Relaxed structures: P63/mmc PdTe(0001) on P63/mmc Ru(0001)

3 cells of PdTe(0001) on 7 of Ru(0001), with [01-10] along [5-4-10]; the film is strained by −1.1% and −1.1% in the plane and +2.0% along its normal. The learned potential PET-MAD placed the film on the substrate, for up to three pairs of terminations. DFT then relaxed up to 6 Å on each side of the interface, with the rest of the substrate held and the rest of the film rigid, and the same atoms of each slab alone.

The interface (15 Pd, 42 Ru and 15 Te atoms), relaxed in r2SCAN+rVV10:
72
Lattice="-1.3496 7.0126 0 -5.3983 -4.6751 0 0 0 40.32" pbc="T T F"
Ru -5.397 -3.118 7.33
Ru -4.048 -0.78 7.33
Ru -1.349 -0.78 7.33
Ru -5.397 1.557 7.33
Ru -2.698 1.557 7.33
Ru -4.048 3.895 7.33
Ru -1.349 3.895 7.33
Ru -5.398 -1.558 9.383
Ru -2.699 -1.558 9.383
Ru -4.049 0.779 9.383
Ru -1.349 0.78 9.383
Ru -5.398 3.117 9.383
Ru -2.699 3.117 9.383
Ru -1.349 5.455 9.383
Ru -5.399 -3.118 11.534
Ru -4.049 -0.78 11.534
Ru -1.35 -0.78 11.534
Ru -5.399 1.557 11.534
Ru -2.7 1.557 11.534
Ru -4.049 3.895 11.534
Ru -1.35 3.895 11.534
Ru -5.399 -1.558 13.682
Ru -2.7 -1.563 13.681
Ru -4.047 0.777 13.686
Ru -1.353 0.78 13.686
Ru -5.402 3.115 13.682
Ru -2.703 3.112 13.684
Ru -1.351 5.452 13.68
Ru -5.401 -3.118 15.806
Ru -4.048 -0.779 15.807
Ru -1.345 -0.776 15.789
Ru -5.395 1.55 15.79
Ru -2.698 1.558 15.838
Ru -4.045 3.89 15.806
Ru -1.357 3.895 15.789
Ru -5.387 -1.562 17.847
Ru -2.704 -1.566 17.844
Ru -5.399 3.126 17.847
Ru -1.349 5.453 17.839
Ru -4.051 0.792 17.876
Ru -1.359 0.769 17.873
Ru -2.685 3.111 17.875
Te -4.04 -2.341 20.069
Te -2.691 1.559 20.097
Te -1.337 5.453 20.409
Pd -4.451 -0.006 21.604
Pd -0.452 0.807 21.607
Pd -3.155 3.868 21.606
Te -2.264 -0.769 23.073
Te -4.915 2.358 23.08
Te -0.881 3.09 23.075
Pd -4.471 -0.008 24.516
Pd -0.439 0.795 24.517
Pd -3.151 3.889 24.518
Te -4.045 -2.336 25.949
Te -2.696 1.56 25.949
Te -1.346 5.456 25.949
Pd -4.495 0.002 27.405
Pd -0.447 0.781 27.405
Pd -3.146 3.898 27.405
Te -2.244 -0.776 28.848
Te -4.943 2.34 28.848
Te -0.894 3.12 28.848
Pd -4.496 0.001 30.25
Pd -0.447 0.78 30.25
Pd -3.146 3.897 30.25
Te -4.059 -2.347 31.945
Te -2.71 1.549 31.945
Te -1.36 5.445 31.945
Pd -4.51 -0.011 32.988
Pd -0.461 0.768 32.988
Pd -3.16 3.884 32.988

The strained slab of P63/mmc PdTe(0001) alone (15 Pd and 15 Te atoms), relaxed in r2SCAN+rVV10:
30
Lattice="-1.3496 7.0126 0 -5.3983 -4.6751 0 0 0 25.92" pbc="T T F"
Te -4.021 -2.346 6.612
Te -2.672 1.55 6.612
Te -1.322 5.446 6.612
Pd -4.468 -0.01 7.908
Pd -0.419 0.77 7.908
Pd -3.119 3.886 7.908
Te -2.215 -0.787 9.344
Te -4.914 2.33 9.344
Te -0.866 3.109 9.344
Pd -4.465 -0.007 10.817
Pd -0.417 0.772 10.817
Pd -3.116 3.889 10.817
Te -4.015 -2.342 12.269
Te -2.665 1.554 12.269
Te -1.315 5.45 12.269
Pd -4.465 -0.004 13.725
Pd -0.416 0.775 13.725
Pd -3.115 3.892 13.725
Te -2.213 -0.782 15.167
Te -4.912 2.334 15.167
Te -0.864 3.114 15.167
Pd -4.465 -0.005 16.57
Pd -0.416 0.774 16.57
Pd -3.115 3.891 16.57
Te -4.028 -2.353 18.264
Te -2.679 1.543 18.264
Te -1.329 5.439 18.264
Pd -4.479 -0.017 19.308
Pd -0.43 0.762 19.308
Pd -3.129 3.879 19.308

The interface (15 Pd, 42 Ru and 15 Te atoms), relaxed in r2SCAN+rVV10:
72
Lattice="-1.3496 7.0126 0 -5.3983 -4.6751 0 0 0 40.32" pbc="T T F"
Ru -5.397 -3.118 7.429
Ru -4.048 -0.78 7.429
Ru -1.349 -0.78 7.429
Ru -5.397 1.557 7.429
Ru -2.698 1.557 7.429
Ru -4.048 3.895 7.429
Ru -1.349 3.895 7.429
Ru -5.398 -1.558 9.481
Ru -2.699 -1.558 9.481
Ru -4.049 0.779 9.481
Ru -1.349 0.78 9.481
Ru -5.398 3.117 9.481
Ru -2.699 3.117 9.481
Ru -1.349 5.455 9.481
Ru -5.399 -3.118 11.632
Ru -4.049 -0.78 11.632
Ru -1.35 -0.78 11.632
Ru -5.399 1.557 11.632
Ru -2.7 1.557 11.632
Ru -4.049 3.895 11.632
Ru -1.35 3.895 11.632
Ru -5.406 -1.559 13.787
Ru -2.704 -1.564 13.788
Ru -4.05 0.783 13.777
Ru -1.351 0.783 13.777
Ru -5.404 3.12 13.778
Ru -2.703 3.115 13.773
Ru -1.355 5.452 13.787
Ru -5.396 -3.12 15.92
Ru -4.065 -0.774 15.901
Ru -1.351 -0.767 15.892
Ru -5.406 1.563 15.897
Ru -2.689 1.571 15.898
Ru -4.056 3.879 15.909
Ru -1.367 3.897 15.906
Ru -2.745 -1.587 17.93
Ru -4.071 0.793 17.929
Ru -5.381 -1.53 17.976
Ru -1.354 0.792 17.973
Ru -5.395 3.137 17.971
Ru -2.701 3.094 17.951
Ru -1.351 5.439 17.959
Te -1.477 -0.895 20.163
Pd -5.316 0.292 20.199
Pd -2.708 1.537 20.226
Pd -3.966 -2.193 20.255
Te -4.807 2.528 21.481
Te -0.865 2.961 21.517
Pd -1.335 5.503 22.686
Pd -4.065 -2.29 23.023
Pd -2.722 1.61 23.009
Te -4.49 0.043 24.313
Te -0.483 0.7 24.302
Te -3.092 4.057 24.283
Pd -4.019 -2.307 25.788
Pd -2.67 1.589 25.788
Pd -1.32 5.484 25.788
Te -2.22 -0.749 27.244
Te -4.919 2.368 27.244
Te -0.87 3.147 27.244
Pd -4.023 -2.312 28.696
Pd -2.674 1.584 28.696
Pd -1.324 5.48 28.696
Te -4.467 0.027 30.168
Te -0.418 0.806 30.168
Te -3.117 3.923 30.168
Pd -4.019 -2.312 31.604
Pd -2.669 1.584 31.604
Pd -1.32 5.479 31.604
Te -2.222 -0.752 32.901
Te -4.921 2.364 32.901
Te -0.873 3.144 32.901

The strained slab of P63/mmc PdTe(0001) alone (15 Pd and 15 Te atoms), relaxed in r2SCAN+rVV10:
30
Lattice="-1.3496 7.0126 0 -5.3983 -4.6751 0 0 0 25.6" pbc="T T F"
Te -4.526 0.051 6.645
Te -0.474 0.831 6.643
Te -3.173 3.949 6.624
Pd -2.272 -0.733 7.717
Pd -4.967 2.393 7.716
Pd -0.929 3.168 7.72
Pd -4.085 -2.281 9.039
Pd -2.732 1.605 9.04
Pd -1.377 5.513 9.038
Te -4.534 0.053 10.348
Te -0.484 0.833 10.346
Te -3.182 3.95 10.331
Pd -4.064 -2.295 11.862
Pd -2.714 1.601 11.862
Pd -1.365 5.497 11.862
Te -2.264 -0.736 13.318
Te -4.964 2.38 13.318
Te -0.915 3.159 13.318
Pd -4.068 -2.299 14.769
Pd -2.719 1.597 14.769
Pd -1.369 5.492 14.769
Te -4.512 0.04 16.242
Te -0.463 0.819 16.242
Te -3.162 3.936 16.242
Pd -4.064 -2.3 17.678
Pd -2.714 1.596 17.678
Pd -1.364 5.492 17.678
Te -2.267 -0.74 18.974
Te -4.966 2.377 18.974
Te -0.917 3.156 18.974
